Relaxed structures: P6/mmm LaGa2(0001) on Fm-3m Ag(111)

4 cells of LaGa2(0001) on 9 of Ag(111), with [2-1-10] along [10-1]; the film is strained by +1.1% and +1.1% in the plane and −1.2% along its normal. The learned potential PET-MAD placed the film on the substrate, for up to three pairs of terminations. DFT then relaxed up to 6 Å on each side of the interface, with the rest of the substrate held and the rest of the film rigid, and the same atoms of each slab alone.

The interface (45 Ag, 24 Ga and 12 La atoms), relaxed in r2SCAN+rVV10:
81
Lattice="8.6606 0 0 -4.3303 7.5003 0 0 0 35.84" pbc="T T F"
Ag 0.001 1.666 6.628
Ag 2.888 1.666 6.628
Ag 5.775 1.666 6.628
Ag -1.442 4.166 6.628
Ag 1.445 4.166 6.628
Ag 4.332 4.166 6.628
Ag -2.886 6.666 6.628
Ag 0.001 6.666 6.628
Ag 2.888 6.666 6.628
Ag 1.445 2.496 8.987
Ag 4.332 2.496 8.987
Ag 7.218 2.496 8.987
Ag 0.001 4.996 8.987
Ag 2.888 4.996 8.987
Ag 5.775 4.996 8.987
Ag -1.442 7.497 8.987
Ag 1.445 7.497 8.987
Ag 4.332 7.497 8.987
Ag 1.443 0.833 11.337
Ag 4.33 0.833 11.337
Ag 7.217 0.833 11.337
Ag 0 3.334 11.337
Ag 2.887 3.334 11.337
Ag 5.774 3.334 11.337
Ag -1.443 5.834 11.337
Ag 1.443 5.834 11.337
Ag 4.33 5.834 11.337
Ag 2.914 1.653 13.578
Ag 0.007 1.649 13.668
Ag 5.818 1.649 13.66
Ag -1.42 4.152 13.735
Ag 1.463 4.169 13.671
Ag 4.365 4.167 13.674
Ag -2.871 6.634 13.665
Ag 0.038 6.637 13.654
Ag 2.915 6.649 13.717
Ag 2.955 0.001 15.895
Ag 1.54 2.441 15.906
Ag 4.362 2.436 15.911
Ag -1.38 2.45 16.149
Ag 2.953 4.917 16.121
Ag 0.072 4.973 16.144
Ag -4.225 7.482 16.1
Ag 1.475 7.479 16.093
Ag -2.825 4.97 16.183
La 0.751 2.952 18.778
La 5.148 2.955 18.776
La -1.383 6.635 18.774
La 2.968 6.67 18.788
Ga 0.797 0.431 20.897
Ga 5.117 0.429 20.894
Ga 2.952 1.678 20.889
Ga 7.28 1.676 20.906
Ga -1.372 4.176 20.926
Ga 2.956 4.17 20.901
Ga 0.788 5.433 20.908
Ga 5.114 5.431 20.926
La 0.79 2.927 23.173
La 5.119 2.927 23.173
La -1.376 6.678 23.172
La 2.954 6.678 23.174
Ga 0.789 0.427 25.368
Ga 5.12 0.427 25.368
Ga 2.954 1.677 25.368
Ga 7.285 1.677 25.368
Ga -1.376 4.177 25.368
Ga 2.954 4.177 25.368
Ga 0.789 5.427 25.368
Ga 5.12 5.427 25.368
La 0.795 2.927 27.53
La 5.126 2.927 27.53
La -1.37 6.677 27.53
La 2.96 6.677 27.53
Ga 0.791 0.419 29.368
Ga 5.121 0.419 29.368
Ga 2.956 1.669 29.368
Ga 7.286 1.669 29.368
Ga -1.374 4.17 29.368
Ga 2.956 4.17 29.368
Ga 0.791 5.419 29.368
Ga 5.121 5.419 29.368

The strained slab of P6/mmm LaGa2(0001) alone (24 Ga and 12 La atoms), relaxed in r2SCAN+rVV10:
36
Lattice="8.6606 0 0 -4.3303 7.5003 0 0 0 24" pbc="T T F"
La 0.775 2.94 6.73
La 5.114 2.942 6.73
La -1.387 6.676 6.73
La 2.946 6.681 6.731
Ga 0.782 0.435 8.692
Ga 5.11 0.434 8.691
Ga 2.948 1.682 8.732
Ga 7.277 1.682 8.729
Ga -1.384 4.183 8.7
Ga 2.946 4.182 8.694
Ga 0.783 5.434 8.728
Ga 5.112 5.433 8.729
La 0.779 2.935 10.996
La 5.109 2.934 10.996
La -1.386 6.685 10.996
La 2.945 6.685 10.996
Ga 0.779 0.434 13.156
Ga 5.11 0.434 13.156
Ga 2.945 1.684 13.156
Ga 7.275 1.684 13.156
Ga -1.386 4.184 13.156
Ga 2.944 4.184 13.156
Ga 0.779 5.434 13.156
Ga 5.11 5.434 13.156
La 0.785 2.934 15.318
La 5.116 2.934 15.318
La -1.38 6.685 15.318
La 2.95 6.685 15.318
Ga 0.781 0.427 17.156
Ga 5.111 0.427 17.156
Ga 2.946 1.676 17.156
Ga 7.276 1.676 17.156
Ga -1.384 4.177 17.156
Ga 2.946 4.177 17.156
Ga 0.781 5.426 17.156
Ga 5.111 5.426 17.156

The interface (45 Ag, 24 Ga and 12 La atoms), relaxed in r2SCAN+rVV10:
81
Lattice="8.6606 0 0 -4.3303 7.5003 0 0 0 35.84" pbc="T T F"
Ag 0.001 1.666 6.769
Ag 2.888 1.666 6.769
Ag 5.775 1.666 6.769
Ag -1.442 4.166 6.769
Ag 1.445 4.166 6.769
Ag 4.332 4.166 6.769
Ag -2.886 6.666 6.769
Ag 0.001 6.666 6.769
Ag 2.888 6.666 6.769
Ag 1.445 2.496 9.128
Ag 4.332 2.496 9.128
Ag 7.218 2.496 9.128
Ag 0.001 4.996 9.128
Ag 2.888 4.996 9.128
Ag 5.775 4.996 9.128
Ag -1.442 7.497 9.128
Ag 1.445 7.497 9.128
Ag 4.332 7.497 9.128
Ag 1.443 0.833 11.478
Ag 4.33 0.833 11.478
Ag 7.217 0.833 11.478
Ag 0 3.334 11.478
Ag 2.887 3.334 11.478
Ag 5.774 3.334 11.478
Ag -1.443 5.834 11.478
Ag 1.443 5.834 11.478
Ag 4.33 5.834 11.478
Ag -0.028 1.68 13.786
Ag 2.921 1.678 13.784
Ag 1.445 4.176 13.787
Ag -2.882 6.627 13.783
Ag 0.018 6.656 13.8
Ag 2.878 6.658 13.79
Ag 5.778 1.681 13.887
Ag 4.353 4.149 13.873
Ag -1.456 4.15 13.882
Ag 1.453 2.487 16.053
Ag 2.88 5.001 16.14
Ag -4.314 7.495 16.055
Ag -1.442 7.496 16.059
Ag 0.03 5 16.161
Ag 1.457 7.469 16.171
Ag -2.883 5.018 16.346
Ag -1.416 2.481 16.385
Ag 4.311 2.481 16.364
Ga 1.382 0.891 18.331
Ga 1.371 3.441 18.471
Ga -0.757 7.129 18.517
Ga 3.499 7.128 18.483
Ga 5.708 0.934 18.602
Ga 5.705 3.395 18.597
Ga -0.822 4.626 18.602
Ga 3.578 4.625 18.622
La -0.739 2.115 20.515
La 3.489 2.114 20.511
La 1.369 5.897 20.503
La -2.954 5.95 20.51
Ga 1.375 0.896 22.816
Ga 5.705 0.896 22.816
Ga 1.375 3.396 22.816
Ga 5.705 3.396 22.816
Ga -0.79 4.646 22.816
Ga 3.54 4.646 22.816
Ga -0.79 7.146 22.816
Ga 3.54 7.146 22.816
La -0.783 2.146 24.927
La 3.548 2.146 24.927
La -2.948 5.896 24.927
La 1.382 5.896 24.927
Ga 1.378 0.891 27.222
Ga 5.708 0.891 27.222
Ga 1.377 3.392 27.246
Ga 5.707 3.392 27.246
Ga -0.788 4.641 27.222
Ga 3.543 4.641 27.222
Ga -0.788 7.142 27.246
Ga 3.542 7.142 27.246
La -0.79 2.147 29.115
La 3.54 2.147 29.115
La -2.955 5.897 29.115
La 1.375 5.897 29.115

The strained slab of P6/mmm LaGa2(0001) alone (24 Ga and 12 La atoms), relaxed in r2SCAN+rVV10:
36
Lattice="8.6606 0 0 -4.3303 7.5003 0 0 0 24" pbc="T T F"
Ga 1.364 0.901 6.704
Ga 5.694 0.901 6.704
Ga 1.355 3.406 6.703
Ga 5.685 3.406 6.703
Ga -0.801 4.651 6.704
Ga 3.529 4.651 6.704
Ga -0.811 7.156 6.703
Ga 3.52 7.156 6.703
La -0.805 2.154 8.576
La 3.525 2.154 8.577
La -2.97 5.904 8.576
La 1.36 5.904 8.576
Ga 1.358 0.904 10.867
Ga 5.688 0.904 10.867
Ga 1.358 3.404 10.867
Ga 5.688 3.404 10.867
Ga -0.807 4.654 10.867
Ga 3.523 4.654 10.867
Ga -0.807 7.154 10.867
Ga 3.523 7.154 10.867
La -0.8 2.153 12.978
La 3.53 2.153 12.978
La -2.965 5.904 12.978
La 1.365 5.904 12.978
Ga 1.36 0.899 15.273
Ga 5.691 0.899 15.273
Ga 1.36 3.4 15.297
Ga 5.69 3.4 15.297
Ga -0.805 4.649 15.273
Ga 3.526 4.649 15.273
Ga -0.806 7.15 15.297
Ga 3.525 7.15 15.297
La -0.807 2.154 17.166
La 3.523 2.154 17.166
La -2.972 5.904 17.166
La 1.358 5.904 17.166
